Relaxed structures: amorphous Ge43Sb25Te32

A learned potential made each cell by melting and quenching, and DFT then relaxed it at 0 K.

A cell of the glass, with its volume free (Ge42Sb24Te31), relaxed in r2SCAN+rVV10:
97
Lattice="14.2697 0 0 0 14.2697 0 0 0 14.2697" pbc="T T T"
Sb 12.8 4.92 0.102
Te 13.754 0.218 0.349
Sb 7.923 5.313 0.267
Te 1.518 6.389 0.376
Ge 4.674 9.573 0.467
Ge 11.25 13.299 0.519
Ge 8.57 7.86 0.734
Ge 5.054 0.811 1.097
Ge 4.29 3.139 1.269
Te 9.912 1.881 1.406
Ge 3.621 11.625 1.384
Ge 3.446 7.734 1.616
Te 1.055 11.031 1.623
Ge 6.784 9.295 1.666
Sb 12.682 2.691 2.05
Ge 12.1 6.56 2.133
Ge 7.881 11.491 2.064
Sb 1.74 3.329 2.162
Ge 0.166 7.176 2.645
Ge 10.118 8.034 2.616
Te 12.171 11.738 2.928
Sb 8.358 4.475 3.018
Ge 1.775 8.949 3.007
Ge 5.655 4.07 3.102
Ge 9.895 10.457 3.098
Ge 4.797 6.413 3.271
Ge 5.171 0.076 3.429
Ge 9.352 0.54 3.603
Ge 7.369 13.347 3.655
Ge 6.434 8.142 3.81
Ge 4.168 12.089 3.795
Ge 1.207 5.284 3.915
Te 11.694 4.792 4.092
Te 2.257 1.835 4.561
Ge 11.148 13.489 4.599
Sb 8.676 6.948 4.665
Te 13.082 0.908 4.877
Sb 1.696 12.402 4.86
Sb 5.036 2.234 5.072
Te 13.055 8.894 5.281
Ge 1.447 9.712 5.299
Sb 4.903 9.693 5.356
Te 3.297 5.906 5.462
Te 8.813 2.09 5.628
Sb 9.656 9.961 5.769
Sb 14.01 4.349 5.926
Ge 11.437 2.524 6.344
Te 7.27 13.275 6.375
Ge 7.094 10.672 6.516
Ge 1.823 7.777 6.793
Sb 10.344 12.557 6.987
Te 3.017 13.268 7.215
Sb 13.613 6.877 7.271
Te 13.248 11.926 7.395
Ge 5.288 7.907 7.559
Sb 6.012 5.328 7.919
Te 10.651 4.965 7.959
Sb 0.037 0.248 8.068
Te 1.856 3.341 8.157
Sb 10.716 8.973 8.579
Ge 3.174 8.372 8.713
Te 11.522 1.154 8.762
Ge 7.576 1.697 8.945
Te 6.834 9.566 8.993
Sb 2.524 11.035 9.233
Ge 9.807 6.731 9.699
Sb 13.348 9.563 9.677
Sb 4.023 4.26 9.782
Ge 11.977 3.586 9.854
Te 9.589 11.215 9.931
Te 5.028 1.237 9.961
Ge 0.161 4.704 9.953
Ge 7.592 5.751 10.028
Sb 5.127 11.451 10.494
Te 2.462 6.674 10.553
Te 0.775 13.778 10.745
Ge 7.918 3.41 10.789
Te 8.321 14.101 10.832
Sb 12.245 12.026 10.856
Ge 10.206 3.27 11.63
Te 13.176 7.433 11.64
Ge 10.608 6.945 12
Te 6.765 7.362 11.952
Ge 13.48 1.221 12.109
Sb 4.175 9.181 12.126
Ge 6.18 2.305 12.22
Te 1.593 10.52 12.213
Sb 10.607 0.7 12.274
Te 0.765 3.366 12.268
Sb 9.106 9.07 12.697
Te 4.494 4.229 13.215
Ge 10.346 4.917 13.439
Te 11.916 10.841 13.456
Ge 14.212 9.048 13.82
Te 3.467 13.579 13.931
Te 7.683 12.672 13.966
Ge 7.258 1.088 14.243

A cell of the glass, with its volume free (Ge44Sb26Te33), relaxed in r2SCAN+rVV10:
103
Lattice="14.6475 0 0 0 14.6475 0 0 0 14.6475" pbc="T T T"
Te 11.902 10.119 0.01
Ge 4.342 2.581 0.068
Ge 5.534 4.692 0.147
Sb 3.802 6.672 0.086
Sb 8.453 11.253 0.055
Ge 13.482 1.599 0.354
Ge 0.377 3.651 0.371
Ge 8.976 7.176 0.781
Ge 0.829 12.603 0.83
Ge 10.132 0.025 1.072
Ge 13.431 6.933 1.426
Ge 11.217 8.056 1.374
Sb 5.036 8.944 1.403
Te 9.422 4.719 1.495
Te 3.523 12.426 1.474
Te 7.159 13.148 1.685
Ge 0.808 8.426 1.758
Ge 6.905 4.425 2.153
Te 11.548 2.031 2.305
Te 0.366 0.135 2.396
Ge 4.046 1.718 2.421
Ge 2.466 6.537 2.386
Ge 7.32 8.036 2.374
Ge 1.166 4.441 2.602
Te 14.596 10.746 2.783
Te 11.19 12.623 3.034
Te 6.602 2.035 3.13
Ge 2.965 14.25 3.381
Te 13.48 5.275 3.469
Ge 5.082 11.419 3.644
Ge 8.428 9.761 3.695
Ge 8.633 12.244 3.693
Ge 6.673 6.187 3.864
Te 10.774 8.552 3.935
Ge 2.569 3.025 4.078
Ge 11.986 0.268 4.4
Te 4.165 6.782 4.528
Ge 1.429 12.334 4.536
Ge 12.408 10.868 4.994
Te 5.331 13.784 5.127
Te 9.411 0.748 5.571
Te 0.094 8.232 5.604
Te 3.218 10.552 5.55
Ge 3.795 4.387 5.705
Sb 9.946 4.901 5.731
Te 1.29 1.553 5.916
Te 7.045 9.491 5.921
Ge 8.063 12.986 6.037
Ge 7.369 5.339 6.096
Sb 6.041 2.995 6.314
Te 14.212 12.453 6.519
Sb 14.532 5.681 6.88
Sb 11.074 7.352 6.908
Te 10.481 11.595 6.869
Ge 4.588 12.273 7.28
Ge 9.231 9.332 7.368
Ge 0.269 10.044 7.578
Sb 2.6 5.209 7.895
Sb 10.882 0.144 7.992
Sb 6.172 6.823 8.029
Te 12.244 2.607 8.256
Ge 1.567 2.763 8.333
Ge 10.093 4.089 8.259
Te 2.454 13.547 8.702
Te 12.699 9.576 8.908
Sb 6.352 14.287 9.046
Sb 5.948 3.829 9.163
Te 2.364 9.355 9.182
Sb 5.945 10.286 9.363
Ge 8.756 0.664 9.591
Te 10.554 6.344 9.611
Te 14.038 5.933 9.687
Ge 8.466 9.458 9.676
Ge 8.449 3.102 9.777
Ge 2.881 1.366 10.04
Ge 7.989 7.064 10.01
Te 13.25 13.76 10.203
Ge 14.606 3.324 10.364
Ge 5.271 1.589 10.607
Sb 2.519 11.661 10.845
Te 4.668 8.226 10.859
Sb 10.252 10.925 10.944
Sb 5.957 12.455 11.299
Te 2.491 4.243 11.412
Sb 13.568 9.322 11.554
Ge 9.354 14.613 11.848
Ge 11.769 0.232 12.088
Sb 14.526 12.013 12.103
Sb 9.122 4.09 12.221
Sb 1.051 7.424 12.241
Te 1.724 0.525 12.336
Ge 8.463 12.357 12.279
Sb 6.524 5.417 12.393
Ge 11.039 8.755 12.492
Te 12.215 2.744 12.669
Sb 8.073 7.776 12.999
Sb 5.727 0.809 13.219
Ge 2.212 2.823 13.555
Sb 6.132 9.864 13.588
Sb 8.475 1.67 13.68
Sb 13.802 5.686 13.734
Te 1.681 9.503 14.154
Te 12.205 13.536 14.254

A cell of the glass, with its volume free (Ge42Sb24Te31), relaxed in r2SCAN+rVV10:
97
Lattice="14.1751 0 0 0 14.1751 0 0 0 14.1751" pbc="T T T"
Ge 5.11 12.647 0.167
Ge 8.569 0.687 0.454
Sb 1.816 3.401 0.45
Sb 4.6 2.436 0.583
Ge 1.413 7.664 0.926
Te 9.763 3.101 0.973
Te 7.514 11.649 1.217
Ge 13.91 11.509 1.33
Ge 7.743 5.305 1.365
Te 3.372 10.945 1.418
Sb 11.191 11.775 1.531
Te 6.018 7.656 1.799
Te 13.628 1.57 1.929
Ge 1.842 5.489 2.102
Te 4.711 0.155 2.313
Ge 5.803 4.045 2.326
Sb 11.941 5.643 2.334
Ge 8.707 7.468 2.406
Sb 1.151 13.505 2.436
Ge 0.37 9.378 2.471
Ge 7.429 14.063 2.628
Sb 11.986 8.572 2.853
Ge 3.792 4.937 3.494
Ge 9.479 2.651 3.599
Ge 0.033 5.239 3.706
Te 10.369 0.165 3.917
Te 6.894 2.629 4.255
Te 7.751 6.574 4.735
Sb 3.075 2.651 4.75
Sb 0.166 2.834 4.799
Ge 6.11 8.796 4.778
Ge 1.307 9.358 4.807
Te 3.574 10.927 4.9
Te 3.734 7.135 4.955
Te 8.128 10.768 5.005
Sb 13.892 13.361 5.008
Te 10.829 4.28 5.087
Ge 6.596 12.994 5.149
Te 11.583 10.075 5.405
Sb 14.118 7.043 5.731
Ge 13.972 10.919 6.089
Ge 8.743 14.013 6.101
Te 2.06 13.914 6.509
Ge 12.219 0.91 6.575
Sb 10.23 7.498 6.741
Ge 2.179 6.231 6.888
Ge 3.039 3.928 7.095
Te 7.927 1.947 7.466
Ge 4.258 10.816 7.515
Te 5.939 8.673 7.602
Ge 5.753 12.868 7.588
Te 13.453 4.416 7.728
Te 10.733 13 7.654
Te 5.505 4.622 7.785
Sb 10.539 3.019 7.855
Sb 8.523 9.908 7.864
Ge 0.233 0.919 8.043
Sb 12.621 8.026 8.285
Ge 0.083 11.138 8.622
Ge 1.333 3.021 8.668
Te 9.176 5.616 8.688
Te 4.616 0.758 8.809
Ge 2.514 7.153 9.206
Ge 7.473 12.126 9.184
Sb 2.377 9.801 9.276
Ge 0.956 13.304 9.517
Ge 12.805 5.936 9.831
Ge 4.715 6.096 9.866
Sb 11.968 10.337 9.888
Sb 9.135 13.989 10.108
Ge 3.355 13.201 10.436
Te 8.727 8.379 10.583
Ge 0.856 6.242 10.855
Ge 7.729 3.162 11
Te 10.501 2.87 11.064
Ge 10.628 5.626 11.114
Te 5.927 11.413 11.125
Sb 1.416 3.647 11.249
Sb 4.281 3.84 11.225
Ge 6.443 7.238 11.507
Ge 10.51 12.297 11.686
Sb 14.078 13.575 12.025
Sb 2.673 10.677 12.167
Ge 12.92 9.391 12.307
Te 7.113 0.907 12.391
Sb 8.488 10.644 12.505
Te 2.524 0.378 12.632
Te 7.755 5.283 12.839
Ge 0.081 7.324 13.005
Ge 0.206 11.172 13.123
Sb 12.426 1.372 13.394
Sb 5.928 9.036 13.537
Te 3.824 5.352 13.554
Te 12.78 5.271 13.719
Ge 10.599 13.607 13.805
Ge 3.312 8.821 13.983
Te 10.926 9.37 14.081

A cell of the glass, with its volume free (Ge44Sb26Te33), relaxed in r2SCAN+rVV10:
103
Lattice="14.5225 0 0 0 14.5225 0 0 0 14.5225" pbc="T T T"
Ge 9.84 4.871 0.202
Ge 1.497 9.381 0.188
Sb 10.19 0.429 0.339
Sb 6.876 0.888 0.529
Ge 9.492 8.9 0.456
Te 13.378 8.868 0.507
Te 4.047 3.822 0.555
Sb 6.979 11.58 0.583
Ge 13.453 2.943 0.719
Ge 7.101 8.936 1.046
Ge 0.89 1.507 1.281
Ge 10.955 2.851 1.338
Ge 6.539 3.482 1.319
Ge 3.71 6.463 1.278
Ge 4.429 14.444 1.292
Te 10.56 11.122 1.472
Sb 4.302 11.734 1.657
Te 0.177 12.042 1.663
Te 10.405 6.835 1.89
Te 13.855 5.201 2.142
Ge 2.476 2.916 2.541
Te 2.662 8.911 2.581
Ge 0.442 14.291 2.96
Te 8.208 14.384 3.215
Ge 3.971 1.17 3.436
Sb 1.925 5.318 3.487
Sb 13.419 8.498 3.484
Ge 6.679 8.616 3.474
Ge 8.053 11.7 3.537
Ge 6.56 4.281 3.654
Ge 0.739 10.438 3.667
Sb 12.462 0.236 3.782
Ge 10.654 2.639 3.86
Sb 5.06 6.475 4.057
Sb 11.232 10.216 4.133
Ge 12.718 4.04 4.362
Te 5.526 10.87 4.399
Sb 8.931 4.909 4.741
Sb 8.972 8.043 4.75
Te 2.373 14.061 4.763
Ge 5.524 2.44 4.958
Ge 12.398 12.47 5.098
Te 0.379 3.132 5.494
Sb 7.888 1.314 5.733
Ge 14.514 11.395 5.855
Te 11.89 5.954 5.971
Sb 0.508 7.039 6.029
Ge 8.629 11.852 6.061
Te 2.779 8.716 6.237
Sb 13.406 0.823 6.421
Sb 3.873 3.85 6.577
Sb 13.171 9.23 6.719
Sb 5.367 6.302 6.976
Ge 7.072 13.597 7.047
Te 7.988 9.451 7.053
Ge 10.913 12.468 7.091
Sb 4.546 14.446 7.095
Sb 10.978 2.171 7.247
Ge 7.829 5.175 7.192
Ge 0.977 12.036 8.06
Te 7.815 2.877 8.421
Ge 2 9.834 8.448
Te 1.037 5.877 8.747
Ge 12.657 6.147 8.653
Ge 11.596 10.633 8.728
Sb 4.788 2.298 8.811
Te 9.224 6.626 8.976
Sb 10.653 14.367 9.003
Te 12.465 3.497 9.311
Te 4.375 10.678 9.322
Sb 3.114 13.242 9.298
Te 7.671 14.042 9.546
Ge 13.571 11.955 9.682
Sb 9.158 11.419 9.812
Te 13.63 0.117 9.85
Te 2.138 2.009 10.038
Ge 1.331 8.156 10.156
Sb 9.619 4.197 10.589
Te 5.136 5.332 10.709
Sb 7.585 9.075 11.123
Te 13.383 8.339 11.174
Ge 2.492 4.44 11.436
Ge 3.301 8.823 11.779
Ge 7.13 4.046 11.996
Te 0.195 11.219 12.009
Te 10.03 1.427 12.125
Ge 5.503 7.618 12.06
Ge 12.688 1.108 12.174
Te 5.892 1.625 12.251
Te 6.117 11.359 12.36
Te 10.053 11.888 12.425
Sb 2.395 12.957 12.38
Ge 10.053 9.117 12.471
Ge 3.28 2.288 12.583
Te 10.817 6.062 12.582
Te 14.038 3.359 12.669
Ge 13.591 6.638 13.361
Ge 3.538 10.788 13.509
Te 2.134 6.949 13.567
Ge 2.523 0.473 14.183
Ge 7.416 5.092 14.231
Te 12.882 14.061 14.229
Ge 5.884 7.058 14.478

A cell of the glass, with its volume free (Ge42Sb24Te31), relaxed in r2SCAN+rVV10:
97
Lattice="14.2967 0 0 0 14.2967 0 0 0 14.2967" pbc="T T T"
Te 5.12 7.961 0.027
Ge 4.985 1.633 0.105
Sb 13.906 12.866 0.162
Ge 1.698 5.242 0.536
Sb 9.265 0.123 0.574
Ge 4.122 5.551 0.787
Ge 1.39 2.861 1.143
Te 10.42 5.99 1.203
Ge 12.542 7.551 1.501
Te 8.176 3.463 1.661
Ge 13.306 2.296 1.813
Te 5.183 12.484 1.796
Te 8.547 10.007 1.956
Ge 10.923 11.099 2.114
Te 2.175 10.834 2.257
Ge 12.96 14.153 2.344
Ge 7.306 13.943 2.43
Sb 5.907 1.9 2.61
Sb 7.8 6.165 2.581
Sb 0.736 6.647 2.611
Ge 10.569 13.461 2.748
Ge 12.386 9.441 3.22
Ge 2.636 13.348 3.22
Sb 4.664 5.052 3.384
Sb 2.588 2.858 3.542
Sb 3.322 7.553 3.687
Ge 12.592 3.551 3.865
Ge 0.233 10.588 3.988
Ge 0.567 4.498 4.241
Sb 5.212 10.324 4.375
Ge 7.866 10.856 4.364
Te 0.052 13.221 4.482
Sb 11.271 5.833 4.555
Sb 8.641 13.483 4.745
Sb 8.47 5.422 5.34
Te 8.026 2.555 5.412
Ge 11.293 9.179 5.415
Te 11.891 1.645 5.492
Te 4.259 12.797 5.565
Te 8.733 8.79 5.782
Ge 5.272 2.127 6.11
Ge 1.279 9.779 6.127
Te 11.258 11.787 6.051
Te 1.776 1.465 6.389
Ge 0.719 5.453 6.47
Sb 2.583 7.456 6.454
Te 5.579 8.785 6.828
Te 4.54 4.651 6.98
Sb 12.439 5.494 7.165
Ge 2.88 11.285 7.336
Ge 13.63 0.825 7.388
Ge 12.233 8.127 7.442
Ge 13.298 12.372 7.781
Ge 13.897 9.863 7.875
Sb 2.032 3.723 8.097
Sb 10.812 3.045 8.484
Te 5.754 1.124 8.591
Sb 8.889 6.435 8.919
Ge 4.356 9.971 8.889
Sb 9.684 10.799 9.048
Te 1.769 13.044 9.018
Te 9.597 0.501 9.398
Ge 10.731 8.349 9.378
Te 13.402 2.588 9.453
Te 6.096 11.933 9.455
Sb 6.415 3.668 9.588
Te 0.817 9.114 10.095
Te 12.102 11.717 10.202
Te 6.605 7.041 10.447
Te 2.928 6.146 10.738
Ge 4.152 13.701 10.657
Sb 10.235 4.75 10.766
Ge 12.585 8.245 11.185
Ge 0.904 11.638 11.247
Te 2.402 2.056 11.34
Ge 4.272 3.943 11.304
Ge 11.006 13.823 11.374
Sb 8.411 2.734 11.631
Te 13.136 5.735 11.719
Ge 4.138 9.211 11.654
Ge 8.828 10.413 11.651
Ge 6.365 10.485 11.671
Te 6.338 0.244 12.541
Sb 13.248 0.597 12.455
Te 3.241 11.687 12.562
Ge 1.142 6.387 12.743
Ge 7.294 6.916 13.031
Ge 9.86 12.354 13.047
Te 9.526 8.343 13.156
Ge 7.517 4.432 13.482
Ge 5.144 3.938 13.576
Ge 12.638 8.974 13.616
Te 1.046 8.845 13.735
Sb 6.92 12.008 13.825
Sb 2.458 0.907 13.955
Te 11.781 2.468 13.99
Ge 11.806 11.282 14.14

A cell of the glass, with its volume free (Ge44Sb26Te33), relaxed in r2SCAN+rVV10:
103
Lattice="14.6412 0 0 0 14.6412 0 0 0 14.6412" pbc="T T T"
Ge 1.457 4.001 0.052
Sb 9.419 8.172 0.267
Te 1.353 12.422 0.358
Sb 6.951 6.795 0.505
Te 4.02 4.564 0.602
Te 9.694 1.217 0.69
Te 0.203 6.23 1.011
Te 10.83 4.972 1.059
Sb 4.17 8.48 1.449
Ge 7.544 2.386 1.528
Te 13.381 1.176 1.786
Ge 8.223 4.809 1.799
Sb 8.627 10.296 2.009
Ge 0.915 2.646 2.127
Te 2.798 0.797 2.345
Sb 5.008 12.308 2.495
Sb 1.856 9.809 2.61
Ge 11.091 2.566 2.676
Ge 3.953 6.089 2.706
Ge 6.077 9.888 2.773
Ge 12.589 5.73 2.991
Te 12.265 8.435 3.024
Sb 9.713 13.203 2.987
Ge 1.56 6.087 3.235
Ge 6.507 1.558 3.626
Ge 7.032 13.753 3.587
Ge 1.625 13.648 3.897
Ge 13.708 14.026 3.854
Ge 4.218 2.707 3.985
Te 7.655 5.919 4.242
Ge 3.065 11.631 4.247
Sb 9.728 8.96 4.306
Te 0.848 3.881 4.459
Ge 1.644 8.071 4.602
Sb 13.302 11.298 4.716
Ge 5.011 5.162 4.792
Ge 10.565 11.444 4.887
Te 10.406 0.624 4.964
Te 11.508 4.722 5.341
Ge 8.149 2.002 5.437
Te 6.535 9.618 5.366
Sb 13.881 8.612 5.685
Ge 9.032 4.284 5.949
Sb 3.841 7.359 6.122
Ge 1.967 0.058 6.166
Sb 6.826 13.052 6.18
Te 13.961 0.681 6.304
Te 3.795 1.892 6.543
Ge 4.726 11.326 6.599
Ge 9.29 12.159 6.891
Sb 13.083 12.62 7.292
Te 1.569 9.841 7.374
Sb 2.214 5.455 7.541
Sb 7.182 0.902 7.684
Te 10.437 8.099 7.657
Te 6.366 6.542 8.117
Sb 9.856 14.472 8.118
Ge 12.719 9.419 8.321
Ge 4.669 4.399 8.405
Ge 9.541 4.454 8.438
Te 2.623 13.538 8.449
Sb 12.114 3.551 8.528
Ge 6.265 10.563 8.626
Ge 0.605 11.889 8.773
Ge 1.662 7.656 8.928
Sb 8.98 10.458 8.908
Ge 9.305 6.653 9.567
Ge 13.932 7.719 9.705
Ge 5.749 8.432 9.826
Te 13.946 0.429 9.867
Te 8.097 3.037 10.121
Ge 13.155 5.404 10.214
Te 12.071 11.186 10.373
Sb 11.44 1.589 10.594
Sb 1.798 3.067 10.592
Ge 3.36 8.332 10.634
Ge 6.562 12.178 10.562
Te 9.074 13.101 10.596
Te 4.286 4.25 11.104
Ge 7.781 7.816 11.171
Te 3.243 10.943 11.184
Ge 0.025 11.184 11.177
Te 5.324 14.405 11.192
Te 11.033 6.229 11.646
Ge 0 8.741 11.866
Sb 0.299 4.957 12.241
Ge 14.405 0.493 12.439
Sb 6.972 5.656 12.529
Sb 7.729 0.545 12.56
Sb 9.363 4.056 12.561
Ge 8.8 9.506 12.69
Ge 11.176 10.418 12.707
Te 2.205 1.319 12.795
Sb 2.14 7.332 12.808
Ge 6.79 10.984 12.754
Te 12.704 2.425 13.052
Ge 14.252 12.763 13.161
Ge 4.423 10.399 13.573
Te 12.934 8.802 13.832
Te 11.709 12.671 14
Te 5.945 2.171 14.099
Sb 4.321 13.052 14.311
Te 7.526 12.923 14.384
